Relaxed structures from a DFT study of dicobalt hexacarbonyl tert-butylacetylene adsorbed on fluorinated β-Ga2O3(010), with 2.9 terminal F and 8.7 bridging F per nm²

They can include metastable forms and reference structures, such as a clean host or a free molecule. Learned potentials proposed many of the starting structures, and made any amorphous part.

A slab (C12Co2F32Ga48H10O62), relaxed in r2SCAN+rVV10 with the first 48 atoms held:
166
Lattice="11.595 0 0 -2.9132 11.8541 0 0 0 34" pbc="T T F"
F 0.421 1.846 5.002
F 6.207 1.847 5.006
F 2.45 10.017 5.001
F 8.243 10.016 5
F 1.438 5.93 5.186
F 7.235 5.929 5.186
F 4.337 5.929 5.371
F 10.134 5.93 5.371
Ga 0.072 5.023 6.224
Ga 5.868 5.022 6.224
Ga 2.802 6.839 6.224
Ga 8.6 6.838 6.224
F 1.545 0.019 6.572
F 7.342 0.02 6.572
Ga 1.179 1.976 6.566
Ga 6.975 1.976 6.567
O 1.456 3.825 6.609
F 4.438 3.794 6.647
O 7.253 3.825 6.608
F 10.237 3.793 6.646
O 1.418 8.035 6.608
O 7.216 8.034 6.609
F -1.565 8.067 6.646
F 4.232 8.066 6.645
Ga 1.692 9.885 6.566
Ga 7.489 9.884 6.566
F 1.327 11.842 6.574
F 7.125 11.844 6.573
O 0.003 5.939 7.832
O 2.871 5.923 7.832
O 5.801 5.938 7.832
O 8.669 5.922 7.832
O 2.711 2.022 7.922
O 8.508 2.022 7.923
Ga 2.882 4.02 7.894
Ga 8.68 4.019 7.893
Ga -0.009 7.841 7.893
Ga 5.79 7.84 7.894
O 0.161 9.838 7.921
O 5.959 9.839 7.92
Ga 4.268 1.071 8.055
Ga 10.066 1.071 8.054
O 0.104 1.823 8.086
O 5.9 1.823 8.087
O 2.77 10.037 8.085
O 8.567 10.038 8.085
Ga -1.396 10.79 8.053
Ga 4.402 10.79 8.053
Ga -0.035 4.848 9.318
Ga 5.761 4.843 9.314
Ga 2.906 7.016 9.316
Ga 8.705 7.013 9.319
O 4.157 3.962 9.373
O 9.955 3.966 9.375
O -1.287 7.895 9.371
O 4.51 7.897 9.364
O 1.535 3.843 9.468
O 7.334 3.844 9.47
O 1.335 8.018 9.472
O 7.135 8.02 9.47
O 4.263 0.06 9.584
O 10.062 0.061 9.585
Ga 1.344 1.847 9.563
Ga 7.143 1.848 9.563
Ga 1.536 10.006 9.567
Ga 7.338 10.008 9.57
O -1.396 11.789 9.603
O 4.405 11.791 9.601
O 5.862 5.877 10.847
O 2.805 5.985 10.85
Ga 2.977 4.07 10.887
Ga 8.779 4.072 10.89
O 0.061 5.876 10.854
O 8.603 5.989 10.857
Ga -0.117 7.792 10.886
Ga 5.685 7.793 10.872
O 2.791 2.076 10.984
O 8.591 2.078 10.987
O 0.08 9.781 10.995
O 5.88 9.782 10.995
Ga 4.367 1.083 11.122
Ga 10.164 1.079 11.126
O 0.18 1.947 11.087
O 5.98 1.949 11.086
O 2.699 9.91 11.09
O 8.5 9.907 11.099
Ga -1.488 10.791 11.174
Ga 4.307 10.789 11.168
O 4.431 7.761 12.331
O 4.225 4.122 12.354
O 10.016 4.131 12.367
Ga 0.066 4.849 12.376
Ga 5.864 4.847 12.365
Ga 2.807 6.995 12.379
Ga 8.61 7.002 12.385
O -1.353 7.751 12.367
O 1.626 3.912 12.508
O 7.424 3.915 12.514
O 1.257 7.948 12.521
O 7.053 7.952 12.522
O 4.318 0.009 12.615
O 10.113 0.005 12.62
Ga 1.453 1.897 12.575
Ga 7.253 1.894 12.573
Ga 1.419 9.961 12.571
Ga 7.218 9.959 12.577
O -1.456 11.846 12.696
O 4.345 11.844 12.689
O 2.876 2.14 13.848
O 8.672 2.137 13.848
F -0.111 2.197 13.785
F 5.691 2.196 13.784
F 5.907 5.936 13.84
Ga 5.513 7.894 13.829
F 2.955 9.73 13.819
Ga 3.152 3.977 13.872
Ga 8.934 3.98 13.877
F 0.113 5.923 13.857
F 2.782 5.924 13.868
F 8.575 5.944 13.886
Ga -0.243 7.889 13.86
O 0.008 9.735 13.869
O 5.805 9.732 13.883
F 8.752 9.722 13.851
Ga 4.268 0.947 14.209
Ga 10.062 0.947 14.213
Ga -1.377 10.922 14.341
Ga 4.397 10.919 14.332
F 5.753 0.087 15.076
F 11.538 0.082 15.074
F 8.733 0.047 15.263
F 2.951 0.051 15.257
F 4.679 7.605 15.345
F 3.904 4.137 15.448
F -0.955 7.63 15.441
F 9.623 4.142 15.478
H 7.434 8.147 15.658
H 6.369 5.278 16.178
O 4.225 10.075 16.336
O -1.532 10.179 16.368
C 7.32 8.134 16.73
C 5.087 9.7 17.02
H 7.877 4.989 17.077
C -2.032 9.464 17.131
C 6.79 5.044 17.156
H 4.433 6.484 17.212
H 6.419 4.061 17.454
C 6.922 7.413 17.779
O 10.503 0.162 17.924
O -1.208 5.988 17.928
C 7.15 10.964 17.942
C 9.699 6.892 17.966
Co 6.448 9.33 18.002
Co 8.664 8.318 18.105
C 6.341 6.09 18.191
C 4.806 6.174 18.185
H 4.403 5.183 18.405
H 4.449 6.867 18.949
H 7.899 5.537 19.611
C 6.819 5.692 19.588
C 5.819 9.158 19.672
H 6.335 4.76 19.885
C 8.819 8.541 19.865
H 6.563 6.454 20.327
O 5.375 9.048 20.716
O 8.898 8.708 20.991

A slab (C12Co2F32Ga48H10O62), relaxed in r2SCAN+rVV10 with the first 48 atoms held:
166
Lattice="11.595 0 0 -2.9132 11.8541 0 0 0 34" pbc="T T F"
F 0.421 1.846 5.002
F 6.207 1.847 5.006
F 2.45 10.017 5.001
F 8.243 10.016 5
F 1.438 5.93 5.186
F 7.235 5.929 5.186
F 4.337 5.929 5.371
F 10.134 5.93 5.371
Ga 0.072 5.023 6.224
Ga 5.868 5.022 6.224
Ga 2.802 6.839 6.224
Ga 8.6 6.838 6.224
F 1.545 0.019 6.572
F 7.342 0.02 6.572
Ga 1.179 1.976 6.566
Ga 6.975 1.976 6.567
O 1.456 3.825 6.609
F 4.438 3.794 6.647
O 7.253 3.825 6.608
F 10.237 3.793 6.646
O 1.418 8.035 6.608
O 7.216 8.034 6.609
F -1.565 8.067 6.646
F 4.232 8.066 6.645
Ga 1.692 9.885 6.566
Ga 7.489 9.884 6.566
F 1.327 11.842 6.574
F 7.125 11.844 6.573
O 0.003 5.939 7.832
O 2.871 5.923 7.832
O 5.801 5.938 7.832
O 8.669 5.922 7.832
O 2.711 2.022 7.922
O 8.508 2.022 7.923
Ga 2.882 4.02 7.894
Ga 8.68 4.019 7.893
Ga -0.009 7.841 7.893
Ga 5.79 7.84 7.894
O 0.161 9.838 7.921
O 5.959 9.839 7.92
Ga 4.268 1.071 8.055
Ga 10.066 1.071 8.054
O 0.104 1.823 8.086
O 5.9 1.823 8.087
O 2.77 10.037 8.085
O 8.567 10.038 8.085
Ga -1.396 10.79 8.053
Ga 4.402 10.79 8.053
Ga -0.035 4.848 9.319
Ga 5.762 4.845 9.318
Ga 2.905 7.016 9.316
Ga 8.706 7.013 9.319
O 4.158 3.964 9.373
O 9.955 3.966 9.372
O -1.288 7.896 9.369
O 4.51 7.896 9.361
O 1.534 3.842 9.468
O 7.334 3.843 9.47
O 1.335 8.02 9.471
O 7.135 8.02 9.471
O 4.263 0.06 9.583
O 10.061 0.06 9.585
Ga 1.344 1.847 9.563
Ga 7.143 1.848 9.562
Ga 1.536 10.007 9.567
Ga 7.338 10.008 9.571
O -1.396 11.788 9.603
O 4.405 11.79 9.601
O 2.801 5.984 10.848
Ga 2.979 4.071 10.887
Ga 8.779 4.072 10.886
O 0.061 5.88 10.853
O 5.865 5.877 10.852
O 8.603 5.989 10.858
Ga -0.119 7.795 10.885
Ga 5.684 7.792 10.869
O 2.793 2.077 10.984
O 8.591 2.077 10.988
O 0.079 9.783 10.995
O 5.878 9.782 11
Ga 4.368 1.081 11.121
Ga 10.163 1.076 11.128
O 0.181 1.94 11.086
O 5.981 1.947 11.084
O 2.698 9.912 11.091
O 8.497 9.909 11.101
Ga -1.491 10.791 11.173
Ga 4.306 10.79 11.168
O 4.422 7.76 12.317
O 4.228 4.13 12.354
O 10.027 4.122 12.351
Ga 0.07 4.855 12.376
Ga 5.869 4.855 12.378
Ga 2.798 6.993 12.379
Ga 8.604 7.001 12.387
O -1.363 7.758 12.359
O 1.625 3.911 12.505
O 7.428 3.917 12.514
O 1.25 7.949 12.521
O 7.047 7.95 12.527
O 4.316 0.01 12.615
O 10.111 0.001 12.624
Ga 1.453 1.899 12.573
Ga 7.252 1.897 12.572
Ga 1.42 9.96 12.572
Ga 7.214 9.954 12.581
O -1.457 11.846 12.697
O 4.349 11.845 12.69
O 2.874 2.142 13.847
F -0.11 2.19 13.782
F 5.689 2.204 13.774
Ga 5.484 7.891 13.826
F 2.957 9.741 13.824
O 8.669 2.135 13.854
Ga 3.156 3.978 13.872
Ga 8.958 3.97 13.866
F 0.102 5.934 13.857
F 2.76 5.913 13.862
F 5.912 5.947 13.859
F 8.581 5.926 13.882
Ga -0.266 7.894 13.86
O 0.012 9.735 13.871
O 5.802 9.722 13.9
F 8.747 9.733 13.853
Ga 10.063 0.946 14.216
Ga 4.268 0.953 14.206
Ga -1.371 10.923 14.338
Ga 4.401 10.927 14.334
F 5.753 0.102 15.07
F 11.536 0.088 15.097
F 8.743 0.039 15.264
F 2.951 0.057 15.257
F 4.523 7.607 15.27
F 3.928 4.133 15.437
F 9.74 4.12 15.428
F -1.067 7.641 15.401
H 7.323 8.255 15.756
H 7.61 5.385 16.298
O -1.49 10.131 16.335
O 4.206 10.174 16.374
C 7.21 8.233 16.829
H 9.815 6.371 17.111
C 4.836 9.558 17.126
C -2.293 9.791 17.101
C 7.373 5.118 17.329
H 6.29 5.058 17.435
H 7.795 4.131 17.528
O 3.953 6.206 17.921
C 7.494 7.493 17.902
C 4.699 7.063 17.966
C 9.524 6.121 18.13
Co 5.775 8.456 18.114
O 9.758 0.221 18.188
Co 8.015 9.404 18.164
C 7.297 11.026 18.176
C 7.997 6.139 18.298
H 9.891 5.117 18.352
H -1.595 6.823 18.817
C 7.62 5.795 19.737
C 8.685 9.168 19.809
H 6.536 5.765 19.865
C 5.581 8.715 19.865
H 8.019 4.812 19.995
H 8.03 6.52 20.441
O 9.178 9.033 20.829
O 5.483 8.9 20.987

A slab (C12Co2F32Ga48H10O62), relaxed in r2SCAN+rVV10 with the first 48 atoms held:
166
Lattice="11.595 0 0 -2.9132 11.8541 0 0 0 34" pbc="T T F"
F 0.421 1.846 5.002
F 6.207 1.847 5.006
F 2.45 10.017 5.001
F 8.243 10.016 5
F 1.438 5.93 5.186
F 7.235 5.929 5.186
F 4.337 5.929 5.371
F 10.134 5.93 5.371
Ga 0.072 5.023 6.224
Ga 5.868 5.022 6.224
Ga 2.802 6.839 6.224
Ga 8.6 6.838 6.224
F 1.545 0.019 6.572
F 7.342 0.02 6.572
Ga 1.179 1.976 6.566
Ga 6.975 1.976 6.567
O 1.456 3.825 6.609
F 4.438 3.794 6.647
O 7.253 3.825 6.608
F 10.237 3.793 6.646
O 1.418 8.035 6.608
O 7.216 8.034 6.609
F -1.565 8.067 6.646
F 4.232 8.066 6.645
Ga 1.692 9.885 6.566
Ga 7.489 9.884 6.566
F 1.327 11.842 6.574
F 7.125 11.844 6.573
O 0.003 5.939 7.832
O 2.871 5.923 7.832
O 5.801 5.938 7.832
O 8.669 5.922 7.832
O 2.711 2.022 7.922
O 8.508 2.022 7.923
Ga 2.882 4.02 7.894
Ga 8.68 4.019 7.893
Ga -0.009 7.841 7.893
Ga 5.79 7.84 7.894
O 0.161 9.838 7.921
O 5.959 9.839 7.92
Ga 4.268 1.071 8.055
Ga 10.066 1.071 8.054
O 0.104 1.823 8.086
O 5.9 1.823 8.087
O 2.77 10.037 8.085
O 8.567 10.038 8.085
Ga -1.396 10.79 8.053
Ga 4.402 10.79 8.053
Ga -0.032 4.849 9.321
Ga 5.761 4.853 9.329
Ga 2.906 7.01 9.324
Ga 8.708 7.007 9.329
O 4.157 3.971 9.376
O 9.955 3.973 9.374
O -1.283 7.89 9.377
O 4.515 7.886 9.376
O 1.54 3.848 9.47
O 7.336 3.852 9.472
O 1.335 8.012 9.468
O 7.133 8.009 9.472
O 4.265 0.06 9.587
O 10.061 0.06 9.588
Ga 1.343 1.859 9.56
Ga 7.139 1.859 9.559
Ga 1.531 10.001 9.559
Ga 7.331 10.001 9.56
O -1.392 11.8 9.586
O 4.41 11.799 9.587
Ga 2.989 4.076 10.899
Ga 8.781 4.083 10.889
O 0.064 5.87 10.862
O 5.862 5.865 10.878
O 2.812 5.99 10.867
O 8.608 5.995 10.879
Ga -0.112 7.784 10.899
Ga 5.688 7.777 10.892
O 2.79 2.08 10.984
O 8.588 2.088 10.985
O 0.084 9.781 10.982
O 5.882 9.771 10.986
Ga 4.363 1.081 11.128
Ga 10.161 1.085 11.126
O 0.17 1.963 11.077
O 5.969 1.96 11.075
O 2.704 9.9 11.075
O 8.501 9.9 11.078
Ga -1.489 10.78 11.128
Ga 4.31 10.775 11.126
O 4.215 4.097 12.375
O 10.024 4.107 12.364
Ga 0.062 4.857 12.391
Ga 5.841 4.854 12.418
Ga 2.816 7 12.4
Ga 8.63 7.004 12.421
O -1.336 7.755 12.38
O 4.449 7.75 12.371
O 1.617 3.91 12.518
O 7.407 3.907 12.539
O 1.26 7.951 12.507
O 7.066 7.952 12.543
O 1.458 0.017 12.619
O 7.264 0.011 12.616
Ga 1.45 1.919 12.555
Ga 7.246 1.912 12.553
Ga 1.424 9.944 12.552
Ga 7.225 9.946 12.556
O 1.413 11.847 12.62
O 7.208 11.849 12.618
F -0.116 2.14 13.804
F 5.702 2.112 13.8
F 2.991 9.727 13.796
F 8.77 9.743 13.805
O 0.001 9.761 13.849
O 2.866 2.101 13.858
O 8.668 2.105 13.852
Ga 3.134 3.947 13.918
Ga 8.943 3.949 13.872
F 2.827 5.9 13.879
F 8.581 5.892 13.89
F 0.062 5.952 13.872
F 5.898 5.96 13.886
Ga -0.244 7.911 13.916
Ga 5.53 7.907 13.882
O 5.801 9.755 13.852
Ga 4.259 0.911 14.222
Ga 10.057 0.908 14.222
Ga -1.387 10.952 14.221
Ga 4.415 10.952 14.221
F -0.003 0.015 15.091
F 2.877 11.846 15.093
F 2.896 0 15.279
F 8.692 0.004 15.272
F 4.205 4.024 15.319
F -1.285 7.794 15.339
F 9.735 4.059 15.439
O 1.52 7.8 15.393
O 1.409 4.152 15.497
F 4.763 7.781 15.454
C 0.976 4.685 16.425
C 1.415 7.702 16.543
H 3.8 5.668 16.921
O 9.108 6.124 17.496
C -1.407 5.796 17.622
Co 0.298 5.296 17.932
C 4.203 5.928 17.899
H 4.304 7.012 17.947
H 3.011 3.491 18.029
H 5.201 5.49 17.965
Co 1.104 7.569 18.247
C -0.41 8.502 18.493
C -0.06 3.757 18.678
O -1.364 9.103 18.655
C 1.91 5.884 18.895
C 2.291 8.686 18.899
C 3.325 3.863 19.005
C 3.324 5.399 19.031
O -0.3 2.754 19.169
H 4.339 3.503 19.193
O 3.062 9.435 19.285
C 0.811 6.195 19.592
H 2.666 3.45 19.772
C 3.862 5.883 20.387
H 4.898 5.557 20.504
H 3.844 6.971 20.454
H 0.401 6.195 20.589
H 3.274 5.474 21.211
